Relaxed surfaces of RhPdIn2Mg2 (P-4m2)

Miller indices refer to the conventional cell with roughly a = 4.6 Å, c = 6.1 Å. A slab's termination, or an adsorbate's site, needn't be the most stable one. Unless it was free, the lattice is the bulk crystal's, which may come from another functional.

A (100) slab (6 In, 6 Mg, 3 Pd and 3 Rh atoms), relaxed in r2SCAN with the first 6 atoms held:
18
Lattice="4.5819 0 0 0 5.9061 0 0 0 25.7948" pbc="T T F"
Rh 0 0 11.752
In 2.291 1.429 11.752
Pd 0 2.953 11.752
Mg 2.291 4.431 11.752
Mg 0 1.475 14.043
In 0 4.478 14.043
In 2.291 1.433 7.024
Mg 2.291 4.429 7.046
Rh 0 0.019 7.31
Pd 0 2.939 7.294
Mg 0 1.463 9.471
In 0 4.479 9.462
In 2.291 1.425 16.314
Pd 0 2.941 16.297
Mg 2.291 4.423 16.326
Rh 0 5.896 16.344
Mg 0 1.488 18.556
In 0 4.432 18.632

A (100) slab (12 In, 12 Mg, 6 Pd and 6 Rh atoms), relaxed in r2SCAN:
36
Lattice="5.9061 0 0 0 9.1638 0 0 0 28.0857" pbc="T T F"
In 4.441 0 7.074
Mg 1.496 0 7.159
Rh 5.903 0 9.336
Pd 2.951 0 9.39
In 1.432 2.334 9.392
Mg 4.434 2.374 9.366
In 1.432 6.83 9.392
Mg 4.434 6.79 9.366
Rh 0.035 4.582 9.713
Pd 2.924 4.582 9.689
In 4.492 0 11.639
Mg 1.477 0 11.67
In 4.476 4.582 11.84
Mg 1.463 4.582 11.861
Pd 2.96 0 13.957
Rh 5.9 0 13.953
In 1.425 2.291 14.043
Mg 4.43 2.291 14.043
In 1.425 6.873 14.043
Mg 4.43 6.873 14.043
Pd 2.96 4.582 14.129
Rh 5.9 4.582 14.133
Mg 1.463 0 16.224
In 4.476 0 16.246
Mg 1.477 4.582 16.416
In 4.492 4.582 16.447
Rh 0.035 0 18.373
Pd 2.924 0 18.397
In 1.432 2.248 18.694
Mg 4.434 2.208 18.719
Pd 2.951 4.582 18.696
Rh 5.903 4.582 18.749
In 1.432 6.916 18.694
Mg 4.434 6.956 18.719
Mg 1.496 4.582 20.926
In 4.441 4.582 21.011

A (112) slab (10 In, 10 Mg, 5 Pd and 5 Rh atoms), relaxed in r2SCAN:
30
Lattice="6.4798 0 0 0 8.7676 0 0 0 23.1409" pbc="T T F"
In 1.619 8.43 7.018
In 1.659 4.168 7.139
Mg 4.827 4.174 7.171
Mg 4.865 8.429 7.15
Pd 0.074 1.863 7.362
Rh 3.17 6.311 7.404
Rh 6.473 3.955 9.318
Mg 1.644 1.742 9.407
In 4.851 1.784 9.408
Mg 1.589 6.149 9.419
In 4.852 6.111 9.392
Pd 3.25 8.358 9.395
In 1.618 3.745 11.505
Mg 4.871 3.76 11.545
Rh 3.243 1.584 11.57
Pd 6.472 5.968 11.57
In 1.618 8.19 11.636
Mg 4.871 8.175 11.596
Mg 1.644 1.427 13.734
In 4.851 1.385 13.733
Pd 3.25 3.578 13.746
Mg 1.589 5.787 13.722
In 4.852 5.824 13.749
Rh 6.473 7.981 13.823
Rh 3.17 5.625 15.737
Pd 0.074 1.305 15.779
Mg 4.865 3.507 15.991
In 1.659 7.768 16.002
Mg 4.827 7.762 15.97
In 1.619 3.505 16.123

A (101) slab (8 In, 8 Mg, 4 Pd and 4 Rh atoms), relaxed in r2SCAN with the first 9 atoms held:
24
Lattice="4.5819 0 0 0 7.475 0 0 0 27.9165" pbc="T T F"
Rh 0 1.858 11.696
In 2.291 2.987 12.572
In 0 6.8 12.63
Pd 0 4.191 13.506
Mg 0 1.619 14.41
Mg 2.291 5.359 14.412
Rh 0 6.525 15.316
In 2.291 0.178 16.192
In 0 3.992 16.251
Mg 2.291 3.621 7.21
Mg 0 6.91 7.227
Rh 0 4.569 8.213
In 0 2.059 8.884
In 2.291 5.779 9.04
Pd 0 7.027 9.903
Mg 2.291 0.753 10.749
Mg 0 4.388 10.808
Pd 0 1.394 17.088
Mg 2.291 2.57 18.031
Mg 0 6.308 17.973
Rh 0 3.705 18.928
In 0 1.269 19.979
In 2.291 4.785 19.98
Pd 0 6.116 20.451

A (111) slab (20 In, 20 Mg, 10 Pd and 10 Rh atoms), relaxed in r2SCAN:
60
Lattice="6.4798 0 0 0 13.4728 0 0 0 28.5428" pbc="T T F"
Pd 0.015 2.375 7.549
In 1.56 0.255 7.854
Mg 4.877 0.324 7.923
Mg 1.599 6.974 7.92
In 4.6 6.764 8.114
Rh 6.469 5.068 8.793
Rh 3.198 11.943 8.827
In 4.62 3.241 9.16
Mg 4.811 9.831 9.177
In 1.611 9.896 9.158
Mg 1.512 3.005 9.501
Pd 0.001 7.815 9.92
Pd 3.269 1.049 10.033
In 1.786 5.724 10.63
In 4.905 12.377 10.747
Mg 1.647 12.397 10.807
Mg 5.094 5.576 10.962
Rh 0.014 10.334 11.404
Rh 3.26 3.624 11.462
Mg 5.028 1.638 12.029
Mg 1.634 8.288 12.109
In 4.856 8.328 12.106
In 1.789 1.522 12.306
Pd 3.262 6.218 12.873
Pd 0.019 12.949 12.869
Mg 1.506 4.2 13.453
In 1.627 10.808 13.53
Mg 4.916 10.835 13.584
In 4.725 4.02 13.688
Rh 0.021 2.062 14.271
Rh 3.267 8.798 14.271
In 4.725 0.104 14.855
In 1.627 6.788 15.013
Mg 4.916 6.761 14.959
Mg 1.506 13.396 15.09
Pd 0.019 4.647 15.674
Pd 3.262 11.378 15.67
In 1.789 2.602 16.237
Mg 1.634 9.308 16.434
In 4.856 9.268 16.437
Mg 5.028 2.485 16.514
Rh 3.26 0.5 17.081
Rh 0.014 7.262 17.139
Mg 5.094 12.02 17.581
Mg 1.647 5.199 17.736
In 4.905 5.219 17.796
In 1.786 11.872 17.913
Pd 3.269 3.075 18.51
Pd 0.001 9.781 18.623
Mg 1.512 1.118 19.042
In 4.62 0.882 19.383
In 1.611 7.7 19.385
Mg 4.811 7.765 19.366
Rh 3.198 5.653 19.715
Rh 6.469 12.528 19.75
In 4.6 10.832 20.429
Mg 4.877 3.799 20.62
Mg 1.599 10.622 20.623
In 1.56 3.868 20.689
Pd 0.015 1.749 20.994
